Relaxed crystal structures

NaInSe2 (P63/mmc), relaxed in r2SCAN:
{"group": "P6_3/mmc", "cell": {"a": 3.979, "c": 14.292}, "sites": [["Na", "2d", "2/3", "1/3", 0.25], ["In", "2a", 0, 0, 0], ["Se", "4f", "1/3", "2/3", 0.1086]]}

NaInTeSe (P63/mmc), relaxed in r2SCAN:
{"group": "P6_3/mmc", "cell": {"a": 4.146, "c": 29.422}, "sites": [["Na", "2a", 0, 0, 0], ["Na", "2c", "1/3", "2/3", 0.25], ["Se", "4f", "1/3", "2/3", 0.0644], ["In", "4f", "2/3", "1/3", 0.1157], ["Te", "4e", 0, 0, 0.1743]]}

Na3In3Te2Se4 (R3m), relaxed in r2SCAN:
{"group": "R3m", "cell": {"a": 4.097, "c": 64.919}, "sites": [["Te", "3a", 0, 0, 0], ["In", "3a", 0, 0, 0.6935], ["Se", "3a", 0, 0, 0.3836], ["Na", "3a", 0, 0, 0.0796], ["Se", "3a", 0, 0, 0.7758], ["In", "3a", 0, 0, 0.4657], ["Se", "3a", 0, 0, 0.1557], ["Na", "3a", 0, 0, 0.8518], ["Se", "3a", 0, 0, 0.5478], ["In", "3a", 0, 0, 0.2379], ["Te", "3a", 0, 0, 0.9315], ["Na", "3a", 0, 0, 0.6324]]}

Na3In3Te2Se4 (R3m), relaxed in PBEsol:
{"group": "R3m", "cell": {"a": 4.064, "c": 64.859}, "sites": [["Te", "3a", 0, 0, 0], ["In", "3a", 0, 0, 0.6935], ["Se", "3a", 0, 0, 0.3835], ["Na", "3a", 0, 0, 0.0797], ["Se", "3a", 0, 0, 0.776], ["In", "3a", 0, 0, 0.4658], ["Se", "3a", 0, 0, 0.1557], ["Na", "3a", 0, 0, 0.852], ["Se", "3a", 0, 0, 0.5481], ["In", "3a", 0, 0, 0.2382], ["Te", "3a", 0, 0, 0.9317], ["Na", "3a", 0, 0, 0.6326]]}
